Relaxed point defects in K2SnPdS4 (I4/mcm)

Each is one defect in a periodic cell, named by the atoms that it adds and removes. Nearby atoms may have rearranged, and its site needn't be the most stable one. Unless it was free, the lattice is the bulk crystal's, which may come from another functional.

Sn in place of one K atom (K15Pd8S32Sn9, charge +1), relaxed in r2SCAN+rVV10:
64
Lattice="-7.5655 -7.5655 0 7.5655 -7.5655 0 0 0 13.4251" pbc="T T T"
Pd -0.024 -11.389 0.024
K -0.026 -7.597 0.004
Pd 3.844 -7.543 0.039
S -5.054 -6.358 1.635
S -1.236 -5.013 1.615
S -1.234 -12.637 1.676
S 1.181 -10.188 1.705
S -2.64 -8.78 1.675
S 2.548 -6.354 1.667
S 1.114 -2.49 1.709
S 5.037 -8.768 1.77
Sn -3.888 -7.571 3.344
Sn -0.004 -3.89 3.319
Sn -0.016 -11.446 3.376
K -3.78 -11.339 3.357
Sn 7.209 -7.88 3.384
K -0.096 -7.653 3.361
Sn 3.66 -7.576 3.386
K -3.834 -3.833 3.358
S -1.206 -2.522 4.941
S -5.086 -8.793 5.036
S 5.084 -6.474 5.001
S -2.633 -6.381 5.027
S 1.203 -5.012 5.047
S 1.189 -12.629 5.08
S -1.221 -10.206 5.053
S 2.544 -8.806 5.094
K -3.756 -11.355 6.719
Pd 0.003 -11.381 6.732
Pd -3.835 -7.59 6.699
K -0.038 -7.586 6.713
Pd 3.838 -7.615 6.723
K -3.796 -3.813 6.722
Pd 0.018 -3.714 6.674
K -7.501 -7.52 6.789
S -2.59 -6.384 8.34
S 1.178 -4.95 8.327
S -1.209 -2.534 8.332
S 1.234 -12.54 8.415
S -1.192 -10.141 8.378
S -4.998 -8.804 8.382
S 2.594 -8.747 8.388
S 5.009 -6.365 8.379
Sn -0.002 -3.733 10.043
K 0.017 -15.106 10.082
K -3.779 -11.348 10.072
Sn 0.001 -11.335 10.092
Sn -3.782 -7.575 10.057
K 0.004 -7.554 10.072
Sn 3.824 -7.571 10.095
K -3.778 -3.781 10.072
S -4.978 -6.334 11.734
S -1.185 -4.964 11.742
S -1.232 -12.557 11.759
S 1.188 -10.146 11.815
S -2.579 -8.761 11.769
S 5.026 -8.769 11.809
S 2.609 -6.385 11.809
S 1.202 -2.551 11.765
K 0.045 -15.07 13.388
K 3.759 -11.352 13.42
K -3.79 -11.316 13.423
Pd -3.811 -7.557 13.416
Pd -0.038 -3.73 13.413

Sn in place of one Pd atom (K16Pd7S32Sn9, charge +2), loosely relaxed in r2SCAN+rVV10:
64
Lattice="-7.5655 -7.5655 0 7.5655 -7.5655 0 0 0 13.4251" pbc="T T T"
S -2.566 -8.782 1.644
S -4.998 -6.35 1.632
S -1.242 -12.59 1.726
S 1.232 -10.116 1.724
S 4.983 -8.768 1.672
S 2.577 -6.363 1.663
S -1.203 -4.987 1.668
S 1.202 -2.58 1.676
Sn -3.784 -7.56 3.348
Sn 3.782 -7.558 3.372
K -0.017 -7.504 3.379
K -3.723 -3.798 3.379
Sn 0 -3.787 3.372
K 3.721 -3.768 3.38
K 0.014 -0.061 3.38
Sn -0.006 -11.359 3.465
S -4.991 -8.769 5.038
S 2.562 -8.784 5.04
S -2.579 -6.359 5.047
S -1.213 -2.573 5.048
S 1.232 -12.579 5.068
S -1.231 -10.117 5.06
S 5 -6.346 5.05
S 1.21 -4.995 5.056
Pd -0.002 -11.349 6.705
Pd -3.783 -7.568 6.705
Pd 3.78 -7.567 6.709
K 0.025 -7.523 6.71
K -3.741 -3.759 6.71
Pd -0.002 -3.783 6.709
K 3.74 -3.809 6.709
K -0.026 -0.042 6.709
S -1.233 -10.119 8.343
S 1.228 -12.578 8.352
S -4.986 -8.774 8.367
S 2.563 -8.788 8.37
S -2.578 -6.367 8.376
S 4.999 -6.352 8.379
S 1.211 -4.991 8.371
S -1.212 -2.57 8.363
Sn 0.004 -11.338 9.948
Sn 3.778 -7.575 10.049
K -0.015 -7.503 10.038
K -3.723 -3.802 10.038
Sn -0.001 -3.778 10.048
K 3.721 -3.77 10.039
K 0.017 -0.061 10.038
Sn -3.781 -7.576 10.068
S -1.234 -12.582 11.688
S 1.24 -10.106 11.687
S 2.578 -6.365 11.748
S -1.205 -4.985 11.743
S -2.564 -8.79 11.781
S 4.984 -8.771 11.756
S -4.998 -6.355 11.772
S 1.201 -2.577 11.751
Sn -0.007 -11.343 13.419
Pd -3.782 -7.57 13.42
Pd 3.778 -7.569 13.422
K -0.003 -7.377 13.421
K -3.596 -3.787 13.422
Pd -0.002 -3.782 13.422
K 3.591 -3.785 13.422
K -0.006 -0.188 13.424

Sn in place of one Pd atom (K16Pd7S32Sn9, charge +1, atomic moments summing to 0.7 μB), loosely relaxed in r2SCAN+rVV10:
64
Lattice="-7.5655 -7.5655 0 7.5655 -7.5655 0 0 0 13.4251" pbc="T T T"
K 3.541 -3.835 -0.001
K -0.006 -0.028 -0.001
S -2.514 -8.837 1.645
S -4.937 -6.41 1.636
S 4.992 -8.781 1.658
S 2.58 -6.371 1.671
S -1.229 -4.971 1.661
S 1.183 -2.558 1.672
S -1.278 -12.603 1.771
S 1.25 -10.102 1.761
Sn 0 -11.368 3.412
Sn -3.748 -7.597 3.36
Sn 3.796 -7.58 3.364
K 0.022 -7.548 3.376
K -3.756 -3.805 3.373
Sn -0.007 -3.788 3.364
K 3.754 -3.806 3.381
K 0.019 -0.032 3.373
S -4.972 -8.796 5.042
S 1.207 -4.997 5.049
S -1.213 -2.576 5.047
S 1.229 -12.579 5.058
S -1.212 -10.137 5.06
S 2.581 -8.787 5.05
S -2.552 -6.379 5.05
S 5.003 -6.368 5.05
Pd 0.005 -11.358 6.71
Pd -3.763 -7.587 6.706
K 0.036 -7.567 6.71
Pd 3.788 -7.574 6.71
K -3.764 -3.78 6.709
Pd 0 -3.786 6.707
K 3.782 -3.82 6.708
K -0.005 -0.019 6.708
S 1.229 -12.577 8.37
S -1.216 -10.137 8.351
S -4.969 -8.8 8.363
S 2.585 -8.792 8.369
S -2.551 -6.384 8.372
S 5.004 -6.368 8.369
S 1.21 -4.989 8.375
S -1.209 -2.57 8.359
Sn 0.012 -11.344 10.007
K 0.022 -7.538 10.035
K -3.753 -3.806 10.044
K 3.762 -3.808 10.04
K 0.023 -0.027 10.044
Sn -3.749 -7.607 10.055
Sn 3.8 -7.587 10.054
Sn -0.004 -3.772 10.052
S 1.252 -10.069 11.646
S -1.251 -12.598 11.657
S 2.585 -6.366 11.738
S -1.228 -4.965 11.745
S -2.515 -8.838 11.779
S 5 -8.777 11.767
S -4.937 -6.415 11.773
S 1.183 -2.553 11.754
Sn -0.501 -10.849 13.421
Pd -3.721 -7.633 13.421
Pd 3.784 -7.571 13.42
K 0.05 -7.327 13.417
K -3.756 -3.778 13.418
Pd -0.032 -3.753 13.421

S in place of one Sn atom (K32Pd16S65Sn15, charge +2), relaxed in r2SCAN+rVV10:
128
Lattice="-15.131 0 0 0 -15.131 0 -7.5655 -7.5655 13.4251" pbc="T T T"
Pd -3.748 -15.094 0.004
Pd -11.383 -7.604 0.004
Pd -15.132 -11.352 0.176
S -12.578 -13.902 1.646
S -4.982 -6.366 1.649
S -8.762 -4.982 1.634
S -6.368 -2.589 1.635
S -4.94 -13.884 1.666
S -8.754 -12.575 1.663
S -6.375 -10.125 1.664
S -10.192 -8.811 1.675
S -2.554 -8.795 1.653
S -12.594 -6.41 1.664
S -1.224 -4.974 1.663
S -13.906 -2.595 1.663
S -10.149 -1.199 1.658
S -2.539 -1.156 1.674
S -16.212 -12.433 1.984
S -14.05 -10.271 1.985
Sn -11.36 -15.117 3.335
Sn -3.775 -7.572 3.334
K -15.131 -15.236 3.355
K -7.565 -15.136 3.357
Sn -3.776 -15.117 3.377
S -15.128 -11.352 3.356
Sn -7.563 -11.353 3.356
K -3.888 -11.351 3.355
K -11.242 -11.35 3.356
Sn -11.359 -7.571 3.377
K -7.564 -7.559 3.355
K -15.13 -7.46 3.356
Sn -15.129 -3.787 3.356
K -11.342 -3.784 3.354
Sn -7.563 -3.789 3.355
K -3.788 -3.784 3.356
S -14.047 -12.432 4.731
S -16.209 -10.27 4.722
S -16.355 -17.725 5.045
S -12.593 -16.286 5.043
S -10.191 -13.884 5.042
S -8.754 -10.124 5.045
S -4.939 -8.811 5.041
S -17.669 -6.409 5.042
S -8.76 -17.719 5.072
S -4.983 -16.329 5.058
S -17.686 -13.901 5.063
S -6.375 -12.574 5.054
S -12.577 -8.792 5.062
S -10.149 -6.365 5.058
S -13.905 -4.972 5.054
S -6.367 -4.98 5.081
Pd -15.128 -11.352 6.536
K -11.342 -18.895 6.716
K -15.19 -15.229 6.736
Pd -18.904 -15.122 6.722
Pd -11.382 -15.094 6.708
K -7.586 -15.138 6.717
K -3.879 -11.408 6.739
K -11.25 -11.289 6.736
Pd -7.566 -11.349 6.714
Pd -18.878 -7.603 6.708
Pd -11.356 -7.574 6.722
K -7.544 -7.559 6.716
K -15.071 -7.467 6.738
Pd -15.132 -3.784 6.715
K -3.789 -3.803 6.717
Pd -7.564 -18.914 6.765
S -13.946 -12.533 8.2
S -16.311 -10.168 8.192
S -16.359 -17.723 8.374
S -8.762 -17.718 8.446
S -12.565 -16.327 8.37
S -4.991 -16.342 8.379
S -17.699 -13.919 8.389
S -10.152 -13.913 8.372
S -6.374 -12.574 8.383
S -8.756 -10.121 8.373
S -12.561 -8.781 8.387
S -4.977 -8.786 8.371
S -17.695 -6.373 8.371
S -10.137 -6.357 8.379
S -13.905 -4.973 8.383
S -6.371 -4.978 8.456
Sn -15.13 -11.347 9.979
K -18.903 -18.91 10.072
Sn -15.134 -18.91 10.069
K -11.359 -18.917 10.072
Sn -18.914 -15.139 10.072
K -15.127 -15.145 10.064
Sn -11.348 -15.133 10.066
K -7.563 -15.122 10.071
K -11.335 -11.351 10.065
K -18.924 -11.343 10.066
Sn -7.567 -11.344 10.068
Sn -18.909 -7.573 10.067
K -15.136 -7.557 10.066
Sn -11.344 -7.567 10.07
K -7.571 -7.579 10.071
Sn -7.57 -18.911 10.158
S -20.128 -21.484 11.745
S -16.327 -12.544 11.685
S -13.936 -10.153 11.686
S -12.543 -21.478 11.761
S -16.323 -20.14 11.759
S -13.941 -17.686 11.759
S -17.717 -16.352 11.771
S -10.134 -16.347 11.753
S -20.131 -13.938 11.762
S -12.558 -13.922 11.754
S -8.793 -12.538 11.758
S -21.471 -10.156 11.759
S -17.704 -8.775 11.764
S -10.13 -8.76 11.771
S -8.751 -20.097 11.94
S -21.516 -17.732 11.941
Pd -18.922 -22.686 13.416
K -18.817 -18.975 13.4
Pd -15.13 -18.915 13.423
K -11.447 -18.854 13.399
K -15.151 -15.126 13.42
Pd -11.339 -15.141 13.414
K -7.625 -15.034 13.399
K -18.907 -11.368 13.42
Pd -15.131 -11.35 13.372
K -11.354 -11.329 13.42
Pd -7.565 -11.348 13.422
K -22.638 -7.663 13.4
K -15.111 -7.572 13.42

One K vacancy (K31Pd16S64Sn16, charge -1), relaxed in r2SCAN+rVV10:
127
Lattice="-15.131 0 0 0 -15.131 0 -7.5655 -7.5655 13.4251" pbc="T T T"
Pd -11.332 -15.105 0.004
K -7.565 -15.13 0.009
K -3.806 -11.361 -0.001
Pd -0.024 -11.328 0.002
K -15.133 -7.565 0.009
Pd -15.108 -3.803 0.002
K -3.772 -3.805 0
Pd -3.798 -0.025 0.005
K -15.136 -15.135 0.325
S -12.528 -13.871 1.639
S -1.255 -12.525 1.644
S -13.874 -2.609 1.642
S -4.976 -13.938 1.676
S -8.77 -12.549 1.658
S -13.939 -10.154 1.68
S -6.358 -10.133 1.662
S -10.133 -8.769 1.669
S -2.585 -8.77 1.663
S -12.548 -6.358 1.656
S -5 -6.357 1.658
S -8.772 -4.999 1.661
S -1.193 -4.979 1.679
S -6.361 -2.585 1.658
S -2.605 -1.256 1.653
S -10.155 -1.188 1.685
Sn -11.433 -15.124 3.356
K -7.563 -15.129 3.356
Sn -3.704 -15.125 3.358
Sn -15.129 -11.431 3.356
Sn -7.563 -11.35 3.355
K -3.78 -11.35 3.356
K -11.351 -11.348 3.355
K -15.131 -7.564 3.355
Sn -11.349 -7.559 3.358
K -7.566 -7.563 3.357
Sn -3.788 -7.56 3.356
K -11.351 -3.779 3.355
Sn -7.564 -3.79 3.356
K -3.783 -3.78 3.358
Sn -15.13 -3.705 3.354
S -8.77 -17.714 5.048
S -4.978 -16.32 5.034
S -10.155 -13.937 5.033
S -16.322 -10.153 5.028
S -8.771 -10.133 5.045
S -4.999 -8.769 5.05
S -13.939 -4.976 5.035
S -16.386 -17.733 5.062
S -12.526 -16.385 5.067
S -17.737 -13.872 5.07
S -13.873 -12.523 5.073
S -6.359 -12.548 5.058
S -12.548 -8.767 5.055
S -17.715 -6.357 5.053
S -10.134 -6.355 5.053
S -6.359 -4.999 5.054
K -15.126 -15.125 6.39
K -3.804 -18.9 6.714
Pd -11.331 -15.155 6.709
K -7.567 -15.13 6.703
Pd -3.8 -15.105 6.711
K -11.326 -11.358 6.714
K -18.902 -11.325 6.714
Pd -15.108 -11.329 6.71
Pd -7.566 -11.34 6.718
K -15.131 -7.563 6.702
Pd -11.342 -7.563 6.721
K -7.567 -7.565 6.749
Pd -3.791 -7.563 6.718
Pd -15.155 -3.798 6.707
K -11.361 -3.804 6.714
Pd -7.567 -3.791 6.717
S -16.353 -17.702 8.362
S -8.779 -17.709 8.372
S -12.558 -16.355 8.367
S -4.999 -16.336 8.38
S -17.705 -13.91 8.371
S -10.133 -13.927 8.38
S -13.91 -12.556 8.373
S -6.355 -12.552 8.382
S -16.338 -10.129 8.375
S -8.769 -10.132 8.385
S -12.553 -8.778 8.38
S -4.997 -8.768 8.39
S -17.709 -6.353 8.378
S -10.133 -6.363 8.394
S -13.927 -4.997 8.382
S -6.364 -4.996 8.394
K -15.132 -15.133 9.951
K -18.921 -18.904 10.069
Sn -15.144 -18.905 10.053
K -11.357 -18.921 10.07
Sn -7.579 -18.912 10.081
Sn -18.91 -15.125 10.058
Sn -11.351 -15.147 10.055
K -7.568 -15.132 10.068
K -11.341 -11.355 10.07
K -18.908 -11.339 10.068
Sn -15.124 -11.346 10.055
Sn -7.559 -11.341 10.081
Sn -18.914 -7.558 10.082
K -15.132 -7.565 10.068
Sn -11.342 -7.58 10.084
K -7.565 -7.565 10.187
S -13.93 -17.697 11.746
S -12.564 -13.929 11.742
S -16.335 -12.562 11.746
S -20.123 -21.474 11.765
S -12.563 -21.494 11.756
S -16.343 -20.115 11.758
S -8.788 -20.12 11.769
S -21.492 -17.694 11.757
S -17.698 -16.333 11.754
S -10.145 -16.344 11.764
S -20.118 -13.919 11.758
S -8.773 -12.564 11.756
S -21.476 -10.138 11.769
S -13.92 -10.142 11.759
S -17.697 -8.77 11.764
S -10.138 -8.789 11.775
K -18.925 -18.889 13.422
Pd -15.132 -18.905 13.419
Pd -18.905 -15.129 13.422
K -15.131 -15.13 13.39
Pd -11.359 -15.132 13.419
Pd -15.131 -11.357 13.417
K -18.891 -11.333 13.422
